Computed properties of Na3CaYS4 (P-43m)

Na3CaYS4 was built from Na3CaYSe4 (P-43m; itself a randomly generated crystal) by replacing Se by S.

How was it computed?
VASP relaxed the cell in PBEsol, with PBE PAW potentials (Na_pv, S, Ca_sv, Y_sv), a 450 eV cutoff, Gaussian smearing of 0.02 eV. That geometry also served for the hybrid PBE0@PBE (GPAW) and r2SCAN (GPAW). A copy was also relaxed with the machine-learned potential PET-OMat-S.

Computing times, on virtual CPUs of a shared Intel Xeon server
Method | k-points | One run
PBEsol (VASP) | 4×4×4 | not given
r2SCAN (GPAW) | 4×4×4 | 4.3 min on 2 CPUs
PBE0@PBE (GPAW) | 2×2×2 | 60 s on 2 CPUs
PET-OMat-S | n/a | under 1 s on 1 CPU
One run is the wall time to compute the 9-atom cell from scratch, at fixed geometry with those k-points, plus any analysis of its bands, orbitals and charges, which differs between methods.

The formation energy's elemental references include the S8 molecule.

What does the calculation predict?
Band gap (eV): PBEsol gives 2.98, PBE0@PBE gives 4.82, r2SCAN gives 3.42
Formation energy (eV/atom): PBEsol gives −1.331, PET-OMat-S gives −1.365
Volume per atom (Å³): PBEsol gives 26.70, PET-OMat-S gives 27.53
Mean static permittivity: PBEsol gives 7.3
Bulk modulus (GPa): PBEsol gives 42, PET-OMat-S gives 38
Harmonic-mean electron mass (m_e): PBEsol gives 0.559
Harmonic-mean hole mass (m_e): PBEsol gives 1.37
Long-wavelength refractive index: PBEsol gives 2.00

In PBEsol the gap is indirect; the valence edge is mainly S p; the conduction edge is mainly Y d and Ca d.

What is known of its stability?
At 0 K, PBEsol finds no imaginary vibration at the zone centre.

Where are the atoms?
The crystal is cubic (P-43m). Its primitive cell in extended XYZ format, in Å:
9
Lattice="6.2168 0 0 0 6.2168 0 0 0 6.2168" pbc="T T T"
Na 3.108 0 0
Na 0 3.108 0
Na 0 0 3.108
Ca 0 0 0
S 4.641 4.641 1.576
S 1.576 1.576 1.576
S 4.641 1.576 4.641
S 1.576 4.641 4.641
Y 3.108 3.108 3.108

Y has 4 S at 2.65 Å.